Relaxed structures: P4/nmm Ba2OTe(001) on Fm-3m TmN(100)

4 cells of Ba2OTe(001) on 9 of TmN(100), with [010] along [011]; the film is strained by +0.5% and +0.5% in the plane and +0.0% along its normal. The learned potential PET-MAD placed the film on the substrate, for up to three pairs of terminations. DFT then relaxed up to 6 Å on each side of the interface, with the rest of the substrate held and the rest of the film rigid, and the same atoms of each slab alone.

The interface (32 Ba, 90 N, 16 O, 16 Te and 90 Tm atoms), relaxed in r2SCAN+rVV10:
244
Lattice="10.1324 0 0 0 10.1324 0 0 0 56" pbc="T T F"
Tm 1.689 1.687 7.245
Tm 5.066 1.687 7.245
Tm 8.444 1.687 7.245
Tm 1.689 5.064 7.245
Tm 5.066 5.064 7.245
Tm 8.444 5.064 7.245
Tm 1.689 8.442 7.245
Tm 5.066 8.442 7.245
Tm 8.444 8.442 7.245
N 3.374 3.375 7.297
N 6.752 3.375 7.297
N 10.129 3.375 7.297
N 3.374 6.753 7.297
N 6.752 6.753 7.297
N 10.129 6.753 7.297
N 3.374 10.13 7.297
N 6.752 10.13 7.297
N 10.129 10.13 7.297
N 1.686 1.689 9.648
N 5.063 1.689 9.648
N 8.441 1.689 9.648
N 1.686 5.067 9.648
N 5.063 5.067 9.648
N 8.441 5.067 9.648
N 1.686 8.444 9.648
N 5.063 8.444 9.648
N 8.441 8.444 9.648
Tm 0.001 -0.001 9.666
Tm 3.379 -0.001 9.666
Tm 6.756 -0.001 9.666
Tm 0.001 3.377 9.666
Tm 3.379 3.377 9.666
Tm 6.756 3.377 9.666
Tm 0.001 6.754 9.666
Tm 3.379 6.754 9.666
Tm 6.756 6.754 9.666
N 0 0 12.158
N 3.378 0 12.158
N 6.755 0 12.158
Tm 1.689 1.689 12.158
Tm 5.066 1.689 12.158
Tm 8.444 1.689 12.158
N 0 3.378 12.158
N 3.378 3.378 12.158
N 6.755 3.378 12.158
Tm 1.689 5.066 12.158
Tm 5.066 5.066 12.158
Tm 8.444 5.066 12.158
N 0 6.755 12.158
N 3.378 6.755 12.158
N 6.755 6.755 12.158
Tm 1.689 8.444 12.158
Tm 5.066 8.444 12.158
Tm 8.444 8.444 12.158
Tm 0 0 14.546
Tm 3.378 0 14.546
Tm 6.755 0 14.546
N 1.689 1.689 14.546
N 5.066 1.689 14.546
N 8.444 1.689 14.546
Tm 0 3.378 14.546
Tm 3.378 3.378 14.546
Tm 6.755 3.378 14.546
N 1.689 5.066 14.546
N 5.066 5.066 14.546
N 8.444 5.066 14.546
Tm 0 6.755 14.546
Tm 3.378 6.755 14.546
Tm 6.755 6.755 14.546
N 1.689 8.444 14.546
N 5.066 8.444 14.546
N 8.444 8.444 14.546
N 0 0 16.934
N 3.378 0 16.934
N 6.755 0 16.934
Tm 1.689 1.689 16.934
Tm 5.066 1.689 16.934
Tm 8.444 1.689 16.934
N 0 3.378 16.934
N 3.378 3.378 16.934
N 6.755 3.378 16.934
Tm 1.689 5.066 16.934
Tm 5.066 5.066 16.934
Tm 8.444 5.066 16.934
N 0 6.755 16.934
N 3.378 6.755 16.934
N 6.755 6.755 16.934
Tm 1.689 8.444 16.934
Tm 5.066 8.444 16.934
Tm 8.444 8.444 16.934
Tm 0 0 19.323
Tm 3.378 0 19.323
Tm 6.755 0 19.323
N 1.689 1.689 19.323
N 5.066 1.689 19.323
N 8.444 1.689 19.323
Tm 0 3.378 19.323
Tm 3.378 3.378 19.323
Tm 6.755 3.378 19.323
N 1.689 5.066 19.323
N 5.066 5.066 19.323
N 8.444 5.066 19.323
Tm 0 6.755 19.323
Tm 3.378 6.755 19.323
Tm 6.755 6.755 19.323
N 1.689 8.444 19.323
N 5.066 8.444 19.323
N 8.444 8.444 19.323
N 0 0 21.711
N 3.378 0 21.711
N 6.755 0 21.711
Tm 1.689 1.689 21.711
Tm 5.066 1.689 21.711
Tm 8.444 1.689 21.711
N 0 3.378 21.711
N 3.378 3.378 21.711
N 6.755 3.378 21.711
Tm 1.689 5.066 21.711
Tm 5.066 5.066 21.711
Tm 8.444 5.066 21.711
N 0 6.755 21.711
N 3.378 6.755 21.711
N 6.755 6.755 21.711
Tm 1.689 8.444 21.711
Tm 5.066 8.444 21.711
Tm 8.444 8.444 21.711
Tm 0 0 24.099
Tm 3.378 0 24.099
Tm 6.755 0 24.099
N 1.689 1.689 24.099
N 5.066 1.689 24.099
N 8.444 1.689 24.099
Tm 0 3.378 24.099
Tm 3.378 3.378 24.099
Tm 6.755 3.378 24.099
N 1.689 5.066 24.099
N 5.066 5.066 24.099
N 8.444 5.066 24.099
Tm 0 6.755 24.099
Tm 3.378 6.755 24.099
Tm 6.755 6.755 24.099
N 1.689 8.444 24.099
N 5.066 8.444 24.099
N 8.444 8.444 24.099
Tm 5.061 1.693 26.422
Tm 1.676 1.695 26.482
Tm 8.463 1.694 26.465
N 0.002 3.385 26.532
N 3.371 3.385 26.494
N 6.761 3.384 26.477
Tm 1.675 5.08 26.542
Tm 5.06 5.079 26.482
Tm 8.465 5.079 26.524
N 0.003 6.753 26.541
N 3.37 6.753 26.532
N 6.761 6.753 26.521
Tm 1.676 8.423 26.525
Tm 5.061 8.425 26.465
Tm 8.463 8.424 26.508
N 0.002 10.127 26.521
N 3.371 10.126 26.477
N 6.761 10.127 26.46
Tm 3.415 0.026 28.734
Tm 6.731 0.025 28.696
N 5.074 1.681 28.659
N 8.413 1.68 28.741
Tm 6.729 3.34 28.732
N 5.075 8.474 28.742
Tm 10.121 0.026 28.839
N 1.713 1.68 28.771
Tm 3.418 3.337 28.776
N 5.076 5.042 28.771
Tm 6.73 6.766 28.838
N 8.418 8.469 28.838
Tm 10.121 3.339 28.892
N 1.706 5.049 28.913
N 8.419 5.047 28.873
Tm 3.416 6.767 28.893
N 1.708 8.468 28.874
Tm 10.122 6.765 29.026
Ba 2.302 4.446 32.095
Ba 7.392 4.449 32.09
Ba 2.299 9.489 32.09
Ba 7.396 9.485 32.089
Te 4.832 1.915 32.439
Te 9.927 1.914 32.372
Te 4.834 6.954 32.372
Te 9.924 6.957 32.407
O 2.301 4.447 34.527
O 7.396 4.447 34.502
O 2.301 9.485 34.503
O 7.396 9.485 34.484
Ba 2.321 1.904 35.373
Ba 7.378 1.903 35.37
Ba 4.845 4.427 35.373
Ba 9.919 4.428 35.396
Ba 2.319 6.96 35.396
Ba 7.381 6.96 35.394
Ba 4.844 9.501 35.371
Ba 9.92 9.5 35.394
O 4.85 1.897 36.275
O 9.916 1.897 36.275
O 4.85 6.963 36.275
O 9.916 6.963 36.275
Te 2.317 4.43 38.365
Te 7.383 4.43 38.365
Te 2.317 9.496 38.365
Te 7.383 9.496 38.365
Ba 4.85 1.897 38.715
Ba 9.916 1.897 38.715
Ba 4.85 6.963 38.715
Ba 9.916 6.963 38.715
Ba 2.317 4.43 42.04
Ba 7.383 4.43 42.04
Ba 2.317 9.496 42.04
Ba 7.383 9.496 42.04
Te 4.85 1.897 42.39
Te 9.916 1.897 42.39
Te 4.85 6.963 42.39
Te 9.916 6.963 42.39
O 2.317 4.43 44.48
O 7.383 4.43 44.48
O 2.317 9.496 44.48
O 7.383 9.496 44.48
Ba 2.312 1.896 45.349
Ba 7.378 1.896 45.349
Ba 2.312 6.962 45.349
Ba 7.378 6.962 45.349
Ba 4.841 4.431 45.354
Ba 9.908 4.431 45.354
Ba 4.841 9.497 45.354
Ba 9.908 9.497 45.354
O 4.856 1.902 46.248
O 9.923 1.902 46.248
O 4.856 6.968 46.248
O 9.923 6.968 46.248
Te 2.323 4.434 48.308
Te 7.389 4.434 48.308
Te 2.323 9.501 48.308
Te 7.389 9.501 48.308
Ba 4.858 1.901 48.627
Ba 9.924 1.901 48.627
Ba 4.858 6.967 48.627
Ba 9.924 6.967 48.627

The strained slab of P4/nmm Ba2OTe(001) alone (32 Ba, 16 O and 16 Te atoms), relaxed in r2SCAN+rVV10:
64
Lattice="10.1324 0 0 0 10.1324 0 0 0 30.24" pbc="T T F"
Ba 2.332 4.419 6.87
Ba 7.398 4.418 6.869
Ba 2.332 9.485 6.87
Ba 7.397 9.486 6.871
Te 4.862 1.885 7.189
Te 9.929 1.886 7.19
Te 4.862 6.951 7.189
Te 9.928 6.952 7.187
O 2.333 4.419 9.249
O 2.333 9.485 9.25
O 7.398 4.42 9.251
O 7.399 9.486 9.251
Ba 2.331 1.886 10.147
Ba 7.394 1.889 10.148
Ba 4.862 4.42 10.144
Ba 9.932 4.415 10.146
Ba 2.329 6.954 10.147
Ba 7.398 6.951 10.147
Ba 4.863 9.483 10.145
Ba 9.928 9.485 10.145
O 4.864 1.879 11.019
O 9.93 1.879 11.019
O 4.864 6.945 11.019
O 9.93 6.945 11.019
Te 2.33 4.412 13.109
Te 7.397 4.412 13.109
Te 2.33 9.478 13.109
Te 7.397 9.478 13.109
Ba 4.864 1.879 13.459
Ba 9.93 1.879 13.459
Ba 4.864 6.945 13.459
Ba 9.93 6.945 13.459
Ba 2.33 4.412 16.784
Ba 7.397 4.412 16.784
Ba 2.33 9.478 16.784
Ba 7.397 9.478 16.784
Te 4.863 1.879 17.134
Te 9.93 1.879 17.134
Te 4.863 6.945 17.134
Te 9.93 6.945 17.134
O 2.33 4.412 19.224
O 7.396 4.412 19.224
O 2.33 9.478 19.224
O 7.396 9.478 19.224
Ba 2.326 1.878 20.093
Ba 7.392 1.878 20.093
Ba 4.855 4.412 20.098
Ba 9.921 4.412 20.098
Ba 2.326 6.944 20.093
Ba 7.392 6.944 20.093
Ba 4.855 9.479 20.098
Ba 9.921 9.479 20.098
O 4.87 1.884 20.992
O 9.936 1.884 20.992
O 4.87 6.95 20.992
O 9.936 6.95 20.992
Te 2.336 4.416 23.052
Te 7.403 4.416 23.052
Te 2.336 9.482 23.052
Te 7.403 9.482 23.052
Ba 4.871 1.883 23.371
Ba 9.937 1.883 23.371
Ba 4.871 6.949 23.371
Ba 9.937 6.949 23.371
